Relaxed structures: Fm-3m Ir(100) on I4/mmm TiAl3(001)

2 cells of Ir(100) on 1 of TiAl3(001), with [010] along [100]; the film is strained by −0.4% and −0.4% in the plane and +0.4% along its normal. The learned potential PET-MAD placed the film on the substrate, for up to three pairs of terminations. DFT then relaxed up to 6 Å on each side of the interface, with the rest of the substrate held and the rest of the film rigid, and the same atoms of each slab alone.

The interface (9 Al, 14 Ir and 3 Ti atoms), relaxed in r2SCAN+rVV10:
26
Lattice="3.8156 0 0 0 3.8156 0 0 0 38.4" pbc="T T F"
Al 1.906 0.002 7.224
Al 0 1.908 7.224
Al 1.907 1.908 9.322
Ti 0.001 3.814 9.263
Al 1.907 0 11.409
Al 0 1.907 11.409
Al 0 0.001 13.55
Ti 1.908 1.908 13.539
Al 1.909 0.002 15.684
Al 0.001 1.91 15.684
Ti 0.001 0.003 17.856
Al 1.909 1.911 17.929
Ir 1.909 0.004 19.73
Ir 0.002 1.912 19.73
Ir 0.002 0.004 21.734
Ir 1.909 1.911 21.653
Ir 1.91 0.004 23.598
Ir 0.002 1.911 23.598
Ir 0.002 0.004 25.524
Ir 1.91 1.912 25.524
Ir 1.91 0.003 27.461
Ir 0.002 1.911 27.461
Ir 0.004 0.002 29.393
Ir 1.911 1.91 29.393
Ir 1.914 0.002 31.227
Ir 0.006 1.909 31.227

The slab of I4/mmm TiAl3(001) alone (9 Al and 3 Ti atoms), relaxed in r2SCAN+rVV10:
12
Lattice="3.8156 0 0 0 3.8156 0 0 0 24" pbc="T T F"
Al 1.906 0.002 6.692
Al 0 1.908 6.692
Ti 0.001 3.814 8.732
Al 1.907 1.908 8.79
Al 1.907 0 10.877
Al 0 1.907 10.877
Al 3.815 0 13.034
Ti 1.907 1.908 12.993
Al 1.907 0 15.166
Al 3.815 1.908 15.166
Ti 0 0 17.236
Al 1.908 1.908 17.337

The strained slab of Fm-3m Ir(100) alone (14 Ir atoms), relaxed in r2SCAN+rVV10:
14
Lattice="3.8156 0 0 0 3.8156 0 0 0 25.6" pbc="T T F"
Ir 1.912 0.009 7.116
Ir 0.004 1.916 7.116
Ir 0.004 0.009 8.935
Ir 1.912 1.916 8.935
Ir 1.912 0.009 10.901
Ir 0.004 1.916 10.901
Ir 0.004 0.009 12.799
Ir 1.912 1.916 12.799
Ir 1.912 0.008 14.736
Ir 0.004 1.916 14.736
Ir 0.006 0.007 16.668
Ir 1.914 1.915 16.668
Ir 1.916 0.006 18.502
Ir 0.009 1.914 18.502

The interface (9 Al, 14 Ir and 3 Ti atoms), relaxed in r2SCAN+rVV10:
26
Lattice="3.8156 0 0 0 3.8156 0 0 0 38.4" pbc="T T F"
Al 3.814 3.811 7.267
Ti 1.906 1.902 7.372
Al 3.814 1.909 9.417
Al 1.904 3.814 9.417
Ti 0 0 11.619
Al 1.907 1.908 11.555
Al 1.907 0 13.74
Al 0 1.908 13.74
Al 3.815 0 15.811
Ti 1.907 1.908 15.897
Al 1.907 0 17.944
Al 3.814 1.908 17.944
Ir 1.906 1.908 19.51
Ir 3.814 0 19.77
Ir 1.906 0 21.638
Ir 3.814 1.908 21.638
Ir 3.814 0 23.539
Ir 1.906 1.908 23.518
Ir 1.906 0 25.456
Ir 3.814 1.908 25.456
Ir 1.906 1.907 27.393
Ir 3.814 3.815 27.393
Ir 0 1.906 29.326
Ir 1.908 3.814 29.326
Ir 1.911 1.906 31.159
Ir 0.003 3.813 31.159

The slab of I4/mmm TiAl3(001) alone (9 Al and 3 Ti atoms), relaxed in r2SCAN+rVV10:
12
Lattice="3.8156 0 0 0 3.8156 0 0 0 24" pbc="T T F"
Al 3.814 3.811 6.685
Ti 1.906 1.902 6.79
Al 3.814 1.909 8.835
Al 1.904 3.814 8.834
Ti 0 0 11.037
Al 1.907 1.908 10.973
Al 1.907 0 13.146
Al 3.814 1.908 13.146
Al 3.814 0 15.207
Ti 1.906 1.908 15.306
Al 1.906 0 17.301
Al 3.814 1.908 17.302
